Relaxed surfaces of Ni3In (Pm-3m)

Miller indices refer to the conventional cell with roughly a = 3.7 Å. A slab's termination, or an adsorbate's site, needn't be the most stable one. Unless it was free, the lattice is the bulk crystal's, which may come from another functional.

A (111) slab (5 In and 15 Ni atoms, net moment 6 μB), relaxed in r2SCAN:
20
Lattice="5.2306 0 0 2.6153 4.5298 0 0 0 22.8815" pbc="T T F"
In 5.231 3.02 6.921
Ni 1.25 0.722 7.308
Ni 3.98 0.722 7.308
Ni 2.615 3.086 7.308
In 2.615 1.51 9.346
Ni 5.231 1.551 9.292
Ni 3.959 3.754 9.292
Ni 6.502 3.754 9.292
In 0 0 11.441
Ni 2.615 0 11.441
Ni 1.308 2.265 11.441
Ni 3.923 2.265 11.441
In 5.231 3.02 13.535
Ni 1.344 0.776 13.589
Ni 3.887 0.776 13.589
Ni 2.615 2.978 13.589
Ni 5.231 1.444 15.573
Ni 3.866 3.808 15.573
Ni 6.596 3.808 15.573
In 2.615 1.51 15.96

A (110) slab (8 In and 24 Ni atoms, net moment 9 μB), relaxed in r2SCAN:
32
Lattice="5.2306 0 0 0 7.3971 0 0 0 24.8011" pbc="T T F"
Ni 1.37 5.548 7.526
Ni 3.861 5.548 7.526
In 0 0.206 8.271
In 0 3.493 8.271
Ni 2.615 3.754 8.58
Ni 2.615 7.342 8.58
Ni 1.318 1.849 9.784
Ni 3.913 1.849 9.784
Ni 1.24 5.548 9.834
Ni 3.99 5.548 9.834
Ni 0 3.703 11.033
Ni 0 7.392 11.033
In 2.615 3.701 11.139
In 2.615 7.395 11.139
Ni 1.301 1.849 12.386
Ni 3.93 1.849 12.386
Ni 1.315 5.548 12.415
Ni 3.916 5.548 12.415
In 0 0.002 13.662
In 0 3.696 13.662
Ni 2.615 0.005 13.768
Ni 2.615 3.694 13.768
Ni 1.375 1.849 14.968
Ni 3.855 1.849 14.968
Ni 1.297 5.548 15.017
Ni 3.933 5.548 15.017
Ni 0 0.055 16.221
Ni 0 3.644 16.221
In 2.615 3.904 16.53
In 2.615 7.191 16.53
Ni 1.246 1.849 17.276
Ni 3.985 1.849 17.276

A (221) slab (18 In and 54 Ni atoms, net moment 20.5 μB), relaxed in r2SCAN:
72
Lattice="5.2306 0 0 0 15.6917 0 0 0 25.4357" pbc="T T F"
In 2.615 14.826 7.118
Ni 0 14.774 7.415
Ni 1.196 4.581 8.027
Ni 4.035 4.581 8.027
Ni 1.361 12.696 8.001
Ni 3.87 12.696 8.001
In 2.615 2.426 8.1
In 0 10.476 8.118
Ni 0 2.541 8.501
Ni 2.615 10.608 8.524
Ni 1.327 0.418 9.072
Ni 3.904 0.418 9.072
Ni 1.216 8.384 9.105
Ni 4.015 8.384 9.105
In 2.615 6.219 9.397
Ni 0 6.173 9.516
Ni 2.615 13.994 9.723
In 0 13.985 9.806
Ni 1.372 3.857 10.22
Ni 3.858 3.857 10.22
Ni 1.275 11.764 10.279
Ni 3.955 11.764 10.279
Ni 0 9.66 10.821
In 0 1.712 10.94
Ni 2.615 1.743 10.864
In 2.615 9.601 10.887
Ni 1.314 7.377 11.411
Ni 3.917 7.377 11.411
Ni 1.334 15.281 11.598
Ni 3.897 15.281 11.598
In 0 5.189 11.993
Ni 2.615 5.218 11.965
Ni 0 13.086 12.168
In 2.615 13.076 12.164
Ni 1.308 3.051 12.718
Ni 3.923 3.051 12.718
Ni 1.308 10.897 12.718
Ni 3.923 10.897 12.718
In 0 8.718 13.272
Ni 2.615 8.708 13.267
In 2.615 0.913 13.442
Ni 0 0.884 13.47
Ni 1.282 6.513 13.838
Ni 3.949 6.513 13.838
Ni 1.302 14.417 14.024
Ni 3.929 14.417 14.024
In 2.615 4.39 14.496
In 0 12.193 14.548
Ni 0 4.359 14.571
Ni 2.615 12.134 14.615
Ni 1.243 2.246 15.216
Ni 3.988 2.246 15.216
Ni 1.34 10.03 15.157
Ni 3.89 10.03 15.157
In 2.615 7.81 15.629
Ni 0 7.8 15.712
Ni 2.615 15.621 15.919
In 0 15.575 16.039
Ni 1.399 13.41 16.33
Ni 3.831 13.41 16.33
Ni 1.289 5.684 16.364
Ni 3.942 5.684 16.364
Ni 2.615 3.561 16.935
Ni 0 11.186 16.912
In 0 3.677 17.336
In 2.615 11.318 17.317
Ni 1.419 1.521 17.409
Ni 3.811 1.521 17.409
Ni 1.255 9.098 17.435
Ni 3.976 9.098 17.435
Ni 2.615 7.02 18.021
In 0 6.968 18.318

A (211) slab (14 In and 42 Ni atoms, net moment 16.4 μB), relaxed in r2SCAN:
56
Lattice="5.2306 0 0 0 12.8122 0 0 0 24.9095" pbc="T T F"
Ni 1.236 0.017 7.432
Ni 3.995 0.017 7.432
In 0 2.275 7.638
In 0 8.628 7.835
Ni 2.615 2.112 8.073
Ni 2.615 8.863 8.227
Ni 1.283 10.739 8.729
Ni 3.947 10.739 8.729
Ni 1.364 4.153 8.772
Ni 3.867 4.153 8.772
In 2.615 6.404 9.126
Ni 0 0.062 9.509
Ni 0 6.432 9.465
In 2.615 12.796 9.562
Ni 1.27 2.13 10.181
Ni 3.961 2.13 10.181
Ni 1.282 8.503 10.192
Ni 3.949 8.503 10.192
In 0 4.289 10.944
Ni 2.615 4.322 10.918
Ni 2.615 10.648 10.986
In 0 10.671 11.002
Ni 1.344 6.419 11.621
Ni 3.886 6.419 11.621
Ni 1.312 12.805 11.758
Ni 3.919 12.805 11.758
Ni 0 2.135 12.455
In 2.615 2.135 12.455
Ni 0 8.541 12.455
In 2.615 8.541 12.455
Ni 1.312 4.278 13.151
Ni 3.919 4.278 13.151
Ni 1.344 10.664 13.288
Ni 3.886 10.664 13.288
In 0 6.412 13.907
Ni 2.615 6.435 13.924
In 0 12.794 13.965
Ni 2.615 12.761 13.991
Ni 1.27 2.141 14.729
Ni 3.961 2.141 14.729
Ni 1.282 8.58 14.718
Ni 3.949 8.58 14.718
In 2.615 4.287 15.348
Ni 0 4.208 15.401
Ni 0 10.651 15.445
In 2.615 10.679 15.783
Ni 1.364 0.118 16.138
Ni 3.867 0.118 16.138
Ni 1.283 6.344 16.18
Ni 3.947 6.344 16.18
Ni 2.615 8.22 16.683
Ni 2.615 2.159 16.836
In 0 8.455 17.075
In 0 1.996 17.272
Ni 1.236 4.253 17.477
Ni 3.995 4.253 17.477
